Relaxed surfaces of ThY2GeN4O (I4/mcm)

Miller indices refer to the conventional cell with roughly a = 6.5 Å, c = 11.1 Å. A slab's termination, or an adsorbate's site, needn't be the most stable one. Unless it was free, the lattice is the bulk crystal's, which may come from another functional.

A (101) slab (8 Ge, 32 N, 8 O, 8 Th and 16 Y atoms), relaxed in r2SCAN:
72
Lattice="7.2155 0 0 -1.4984 11.5031 0 0 0 26.8811" pbc="T T F"
N 2.313 0.539 8.125
N 5.551 6.287 8.187
O 2.95 5.484 8.26
Y 3.478 7.537 8.704
Y 0.581 1.975 8.795
N 5.378 1.805 8.853
N 1.115 7.817 9.039
Ge 3.539 1.532 9.079
Th 4.764 4.472 9.224
Ge -0.689 7.423 9.163
N 5.525 9.058 9.431
Th 0.621 10.22 9.469
N 2.523 3.076 9.615
Y 1.368 5.175 9.669
Y 4.247 10.899 9.825
O -0.23 3.696 10.186
O 2.756 9.435 10.439
N 0.558 0.672 10.554
N 3.597 6.641 10.747
N 3.69 0.664 10.754
N -0.592 6.638 10.898
Y 5.779 1.96 11.531
Y 1.487 7.664 11.573
N 4.515 3.836 11.757
N 0.156 9.559 11.837
Th 2.357 2.426 11.978
Th 5.157 8.166 11.987
Ge 3.588 5.393 12.11
Ge -0.802 11.131 12.1
N 1.78 5.058 12.16
N 4.614 10.85 12.251
Y -0.446 5.048 12.461
Y 2.401 10.791 12.507
O 4.282 1.484 13.334
N -0.162 2.631 13.275
N 2.694 8.323 13.376
N 1.663 0.27 13.505
O 0.075 7.109 13.547
N 4.519 5.962 13.606
Y 4.803 3.545 14.42
Y 0.457 9.306 14.374
N 5.46 9.246 14.63
N 2.577 3.535 14.721
Ge 0.769 3.2 14.771
Ge 3.66 8.965 14.781
Th 6.415 0.427 14.894
Th 2 6.167 14.903
N 2.702 10.537 15.044
N -0.158 4.757 15.124
Y 2.87 0.929 15.308
Y 5.794 6.633 15.35
N 4.949 1.955 15.983
N 0.76 1.952 16.134
N 0.667 7.929 16.127
N 3.799 7.921 16.327
O 0.102 10.661 16.442
O 4.587 4.897 16.695
Y 5.827 9.197 17.056
Y 2.989 3.418 17.212
N 1.834 5.517 17.266
Th 2.237 9.876 17.412
N 4.549 11.038 17.45
Ge 5.046 1.17 17.718
Th -0.407 4.121 17.657
N 3.242 0.776 17.842
Ge 0.818 7.061 17.802
N 6.195 6.788 18.028
Y 3.776 6.618 18.086
Y 0.879 1.056 18.177
O 1.407 3.109 18.621
N 6.022 2.306 18.694
N 2.044 8.054 18.756

A (112) slab (6 Ge, 24 N, 6 O, 6 Th and 12 Y atoms), relaxed in r2SCAN:
54
Lattice="7.2155 0 0 0 9.0831 0 0 0 26.2073" pbc="T T F"
N 6.299 1.519 8.028
Ge 0.745 2.192 8.033
O 4.683 4.404 8.15
Y 4.221 2.325 8.367
N 2.086 1.075 8.48
N 1.272 3.814 8.623
Th 6.495 4.979 9.44
Y 2.9 5.193 9.499
N 5.014 7.015 9.49
N 0.891 6.842 9.58
Y 2.895 8.386 9.65
Th 6.637 8.894 9.726
N 4.321 0.859 10.421
N 4.08 3.617 10.634
Y 1.958 2.331 10.791
N 6.964 2.233 11.056
O 1.532 0.033 11.293
Ge 5.165 2.275 11.285
Ge 5.067 6.859 11.365
O 1.668 4.572 11.495
N 3.296 6.921 11.716
Y 1.102 6.792 11.915
N 6.067 5.429 11.973
N 6.05 8.216 12.13
Th 3.677 0.051 13.104
Y 0.069 0.759 13.104
N 2.229 2.207 13.067
N 5.125 2.207 13.14
Y 0.069 3.86 13.104
Th 3.677 4.458 13.104
N 1.304 8.216 14.078
N 1.287 5.429 14.234
Y 6.252 6.792 14.293
N 4.057 6.921 14.491
O 5.686 4.572 14.712
Ge 2.287 6.859 14.843
O 5.822 0.033 14.915
Ge 2.189 2.275 14.923
N 0.389 2.233 15.151
Y 5.396 2.331 15.416
N 3.274 3.617 15.573
N 3.033 0.859 15.786
Th 0.717 8.894 16.482
N 6.463 6.842 16.627
Y 4.459 8.386 16.557
Y 4.453 5.193 16.708
N 2.34 7.015 16.717
Th 0.859 4.979 16.767
N 6.081 3.814 17.584
N 5.268 1.075 17.727
Y 3.132 2.325 17.841
O 2.671 4.404 18.057
N 1.055 1.519 18.179
Ge 6.608 2.192 18.175

A (111) slab (10 Ge, 40 N, 10 O, 10 Th and 20 Y atoms), relaxed in r2SCAN with the first 32 atoms held:
90
Lattice="9.0831 0 0 -4.5416 12.0986 0 0 0 26.1436" pbc="T T F"
N -2.271 8.571 11.167
N -0.87 5.841 11.573
N 5.411 5.841 11.573
Y 2.271 10.128 11.623
N 2.271 2.322 11.66
Th 0 0.894 12.019
Th 4.542 0.894 12.019
Ge -2.271 6.943 12.019
Ge 2.271 6.943 12.019
Y 6.812 3.758 12.416
N -2.271 11.564 12.379
N 0.87 8.045 12.466
N 3.672 8.045 12.466
N 2.271 5.315 12.872
O 0 3.492 13.072
O 4.542 3.492 13.072
Y -0.708 9.541 13.072
Y 5.249 9.541 13.072
N 6.812 1.669 13.272
Y 2.271 3.226 13.728
N 0.87 11.038 13.678
N 3.672 11.038 13.678
N -2.271 7.519 13.764
Ge 2.271 0.041 14.124
Ge 6.812 0.041 14.124
Th 0 6.091 14.124
Th 4.542 6.091 14.124
N 6.812 4.662 14.484
Y 2.271 8.955 14.521
N 0.87 1.143 14.57
N 3.672 1.143 14.57
N -2.271 10.512 14.976
Ge -2.206 8.71 8.011
N 7.193 0.998 8.181
Th 0.01 2.44 8.254
Y 2.292 5.309 8.34
O -0.09 4.69 8.434
N 5.325 9.485 8.424
N -0.768 9.687 8.381
N -1.99 7.069 8.647
O 4.412 5.647 8.879
Y 0.712 11.253 8.931
N 2.202 3.299 9.035
Y 3.853 11.102 8.983
Y 6.743 5.102 9.391
N 0.912 0.647 9.492
N 2.332 9.301 9.487
N 3.772 0.496 9.803
Ge 2.429 1.685 9.905
Ge 6.721 1.709 9.857
Th 4.471 7.816 9.943
Th 0.062 8.008 10.022
N 2.047 6.32 10.241
Y -2.262 10.735 10.233
N -0.846 2.767 10.382
N 5.508 2.926 10.443
N 6.735 0.119 10.803
Y 3.892 4.283 10.971
O 0.033 10.25 10.959
O 4.541 10.506 11.023
Y 0.697 4.341 11.053
Y -0.697 2.643 15.091
O 0.001 8.577 15.121
Y 5.191 2.701 15.173
O 4.509 8.832 15.184
N 2.348 6.865 15.341
N 3.575 4.058 15.7
N 0.846 4.217 15.762
N 7.037 0.665 15.902
Y -2.28 8.347 15.911
Th 4.48 11.075 16.121
Ge 6.654 5.299 16.239
Th 0.07 11.267 16.201
Ge 2.362 5.275 16.287
N 5.311 6.488 16.341
N -0.912 6.337 16.652
N 2.209 9.782 16.657
Y 2.341 1.882 16.753
N 6.881 3.685 17.109
Y 3.83 7.83 17.213
Y 0.688 7.981 17.161
O 4.671 1.337 17.265
N -2.551 12.014 17.496
O 0.09 2.294 17.71
N -0.784 9.598 17.72
Y 6.791 1.675 17.804
N 5.309 9.396 17.762
Th -0.01 4.544 17.889
N 1.89 5.987 17.962
Ge -2.336 10.373 18.133

A (100) slab (8 Ge, 32 N, 8 O, 8 Th and 16 Y atoms), relaxed in r2SCAN with the first 36 atoms held:
72
Lattice="6.4228 0 0 0 11.2138 0 0 0 29.4665" pbc="T T F"
Y 1.105 0 12.022
Y 5.318 5.607 12.022
N 5.432 1.615 12.137
N 0.991 3.992 12.137
N 0.991 7.221 12.137
N 5.432 9.599 12.137
O 3.211 0 13.128
Ge 0 2.803 13.128
Th 3.211 2.803 13.128
O 3.211 5.607 13.128
Ge 0 8.41 13.128
Th 3.211 8.41 13.128
N 0.991 1.615 14.118
N 5.432 3.992 14.118
N 5.432 7.221 14.118
N 0.991 9.599 14.118
Y 5.318 0 14.233
Y 1.105 5.607 14.233
Y 2.106 0 15.234
Y 4.317 5.607 15.234
N 4.202 1.615 15.348
N 2.221 3.992 15.348
N 2.221 7.221 15.348
N 4.202 9.599 15.348
O 0 0 16.339
Th 0 2.803 16.339
Ge 3.211 2.803 16.339
O 0 5.607 16.339
Th 0 8.41 16.339
Ge 3.211 8.41 16.339
N 2.221 1.615 17.33
N 4.202 3.992 17.33
N 4.202 7.221 17.33
N 2.221 9.599 17.33
Y 4.317 0 17.444
Y 2.106 5.607 17.444
Y 5.368 0 8.138
Y 1.054 5.607 8.138
N 4.502 1.781 8.95
N 1.921 3.826 8.95
N 1.921 7.388 8.95
N 4.502 9.433 8.95
O 0.062 0 9.843
Ge 3.211 2.803 9.822
O 6.361 5.607 9.843
Ge 3.211 8.41 9.822
Th 0 2.803 10.186
Th 0 8.41 10.186
Y 4.11 0 11
N 2.295 1.657 10.985
N 4.128 3.95 10.985
Y 2.313 5.607 11
N 4.128 7.264 10.985
N 2.295 9.557 10.985
Y 0.898 0 18.467
N 5.506 1.657 18.481
N 0.917 3.95 18.481
Y 5.524 5.607 18.467
N 0.917 7.264 18.481
N 5.506 9.557 18.481
Th 3.211 2.803 19.281
Th 3.211 8.41 19.281
O 3.274 0 19.624
Ge 0 2.803 19.644
O 3.149 5.607 19.624
Ge 0 8.41 19.644
N 1.29 1.781 20.516
N 5.133 3.826 20.516
N 5.133 7.388 20.516
N 1.29 9.433 20.516
Y 2.157 0 21.328
Y 4.266 5.607 21.328
